Relaxed structures: Im-3 IrP3(100) on P-421m BaTe3(001)

1 cell of IrP3(100) on 1 of BaTe3(001), with [010] along [100]; the film is strained by −0.6% and −0.6% in the plane and +0.4% along its normal. The learned potential PET-MAD placed the film on the substrate, for up to three pairs of terminations. DFT then relaxed up to 6 Å on each side of the interface, with the rest of the substrate held and the rest of the film rigid, and the same atoms of each slab alone.

The interface (10 Ba, 24 Ir, 72 P and 30 Te atoms), relaxed in r2SCAN+rVV10:
136
Lattice="7.9709 0 0 0 7.9709 0 0 0 60.48" pbc="T T F"
Te 6.367 2.402 7.161
Te 1.576 5.581 7.162
Te 7.957 3.99 8.812
Ba 7.967 0.017 9.247
Ba 3.975 4.002 9.248
Te 3.991 0.011 10.018
Te 2.314 1.675 11.511
Te 5.655 6.306 11.509
Te 6.323 2.346 11.553
Te 1.638 5.632 11.552
Te 0 3.985 13.177
Ba 0 0 13.714
Ba 3.985 3.985 13.714
Te 3.985 0 14.251
Te 2.385 1.601 15.911
Te 6.37 2.385 15.943
Te 1.601 5.586 15.943
Te 5.586 6.37 15.911
Te 0 3.985 17.603
Ba 0 0 18.141
Ba 3.985 3.985 18.141
Te 3.985 0 18.678
Te 2.385 1.601 20.338
Te 5.586 6.37 20.338
Te 6.37 2.385 20.37
Te 1.601 5.586 20.37
Te 0 3.985 22.03
Ba 0 0 22.567
Ba 3.985 3.985 22.567
Te 3.985 0 23.104
Te 2.385 1.594 24.734
Te 5.622 6.382 24.715
Te 6.336 2.322 24.874
Te 1.605 5.686 24.86
Te 7.936 4.032 26.394
Ba 4.104 4.184 26.917
Ba 7.676 7.809 27.22
Te 2.157 1.93 28.508
Te 1.792 5.843 29.344
Te 5.822 5.724 29.388
P 6.131 3.217 29.589
P 0.431 3.464 29.796
P 3.101 1.754 30.858
P 3.165 7.439 30.867
P 6.14 0.596 31.307
P 0.187 0.596 31.402
Ir 5.144 2.609 31.729
Ir 5.123 6.585 31.825
Ir 1.154 2.621 31.881
Ir 1.22 6.609 31.901
P 4.259 4.587 32.63
P 7.114 3.457 32.691
P 2.055 4.598 32.705
P 7.148 5.733 32.65
P 4.327 1.732 33.799
P 4.336 7.457 33.817
P 2.011 1.72 33.853
P 2.006 7.464 33.851
P 7.142 3.434 34.929
P 7.147 5.758 34.91
P 2.058 4.593 35.011
P 4.28 4.591 34.985
Ir 1.171 2.6 35.839
Ir 5.155 2.598 35.838
Ir 1.17 6.585 35.839
Ir 5.157 6.586 35.839
P 0.287 0.606 36.686
P 6.037 0.609 36.689
P 3.168 1.773 36.738
P 3.16 7.411 36.74
P 0.342 3.469 37.852
P 5.971 3.491 37.854
P 0.359 5.694 37.853
P 5.986 5.715 37.853
P 0.289 0.604 39.02
P 6.037 0.607 39.018
P 3.169 1.78 38.966
P 3.158 7.412 38.966
Ir 1.171 2.601 39.867
Ir 5.156 2.599 39.867
Ir 1.17 6.584 39.866
Ir 5.156 6.585 39.866
P 2.052 4.594 40.717
P 4.273 4.591 40.714
P 7.145 3.425 40.768
P 7.153 5.759 40.765
P 2 1.73 41.88
P 4.345 1.708 41.88
P 1.986 7.477 41.881
P 4.328 7.455 41.879
P 7.143 3.427 42.994
P 2.052 4.592 43.046
P 4.274 4.59 43.048
P 7.154 5.765 42.993
Ir 1.171 2.6 43.894
Ir 5.155 2.598 43.893
Ir 1.17 6.585 43.894
Ir 5.157 6.586 43.894
P 0.287 0.606 44.741
P 6.037 0.609 44.744
P 3.168 1.773 44.792
P 3.16 7.411 44.795
P 0.342 3.469 45.907
P 5.971 3.491 45.909
P 0.359 5.694 45.907
P 5.986 5.715 45.908
P 3.169 1.78 47.021
P 3.158 7.412 47.021
P 0.289 0.604 47.075
P 6.037 0.607 47.073
Ir 1.171 2.601 47.921
Ir 5.156 2.599 47.922
Ir 1.17 6.584 47.921
Ir 5.156 6.585 47.921
P 2.056 4.593 48.736
P 4.274 4.593 48.735
P 7.15 3.432 48.8
P 7.149 5.757 48.801
P 1.985 7.462 49.949
P 4.336 7.46 49.95
P 1.985 1.721 49.95
P 4.341 1.721 49.951
P 7.149 3.463 51.02
P 7.149 5.716 51.024
P 2.074 4.588 51.052
P 4.248 4.589 51.053
Ir 1.161 2.648 51.902
Ir 5.164 2.646 51.9
Ir 1.163 6.532 51.899
Ir 5.163 6.529 51.899
P 0.195 0.605 52.443
P 6.13 0.603 52.44
P 3.163 1.676 52.687
P 3.163 7.506 52.68
P 0.306 4.592 53.334
P 6.009 4.588 53.338

The strained slab of Im-3 IrP3(100) alone (24 Ir and 72 P atoms), relaxed in r2SCAN+rVV10:
96
Lattice="7.9709 0 0 0 7.9709 0 0 0 36" pbc="T T F"
P 0.164 4.638 6.53
P 5.984 4.638 6.529
P 3.074 1.722 7.124
P 3.073 7.554 7.125
P 0.095 0.653 7.368
P 6.052 0.652 7.367
Ir 1.074 2.707 7.943
Ir 5.074 2.707 7.944
Ir 1.074 6.569 7.943
Ir 5.073 6.569 7.943
P 1.984 4.638 8.82
P 4.164 4.638 8.819
P 7.059 3.508 8.856
P 7.059 5.768 8.855
P 1.903 1.772 9.915
P 4.247 1.772 9.915
P 1.902 7.502 9.916
P 4.245 7.502 9.916
P 7.06 3.476 11.085
P 1.966 4.636 11.135
P 4.184 4.637 11.135
P 7.059 5.798 11.085
Ir 1.082 2.644 11.958
Ir 5.066 2.643 11.958
Ir 1.081 6.629 11.959
Ir 5.067 6.63 11.958
P 0.198 0.65 12.806
P 5.948 0.653 12.809
P 3.078 1.817 12.857
P 3.071 7.455 12.86
P 0.253 3.514 13.971
P 5.882 3.536 13.973
P 0.27 5.738 13.972
P 5.896 5.759 13.972
P 0.2 0.649 15.14
P 5.948 0.651 15.138
P 3.079 1.824 15.085
P 3.069 7.457 15.086
Ir 1.082 2.645 15.986
Ir 5.067 2.643 15.986
Ir 1.081 6.628 15.985
Ir 5.067 6.629 15.986
P 1.963 4.638 16.836
P 4.184 4.635 16.833
P 7.056 3.47 16.887
P 7.064 5.803 16.884
P 1.911 1.774 18
P 4.255 1.753 17.999
P 1.897 7.521 18.001
P 4.238 7.499 17.998
P 7.054 3.471 19.113
P 7.065 5.809 19.113
P 1.963 4.637 19.165
P 4.185 4.634 19.167
Ir 1.082 2.644 20.013
Ir 5.066 2.643 20.012
Ir 1.081 6.629 20.014
Ir 5.067 6.63 20.013
P 0.198 0.65 20.86
P 5.948 0.653 20.863
P 3.078 1.817 20.912
P 3.071 7.455 20.914
P 0.253 3.514 22.026
P 5.882 3.536 22.028
P 0.27 5.738 22.027
P 5.896 5.759 22.027
P 3.079 1.824 23.14
P 3.069 7.457 23.14
P 0.2 0.649 23.195
P 5.948 0.651 23.193
Ir 1.082 2.645 24.041
Ir 5.067 2.643 24.041
Ir 1.081 6.628 24.04
Ir 5.067 6.629 24.041
P 7.061 3.476 24.919
P 1.967 4.637 24.855
P 4.184 4.637 24.855
P 7.06 5.801 24.921
P 1.896 1.765 26.07
P 4.252 1.765 26.07
P 1.896 7.506 26.069
P 4.247 7.505 26.069
P 7.06 3.507 27.139
P 7.06 5.761 27.143
P 1.985 4.633 27.171
P 4.159 4.633 27.172
Ir 1.072 2.692 28.022
Ir 5.074 2.691 28.02
Ir 1.074 6.576 28.018
Ir 5.073 6.573 28.018
P 0.106 0.649 28.562
P 6.041 0.647 28.559
P 3.074 1.72 28.806
P 3.074 7.55 28.799
P 0.216 4.636 29.453
P 5.92 4.632 29.457
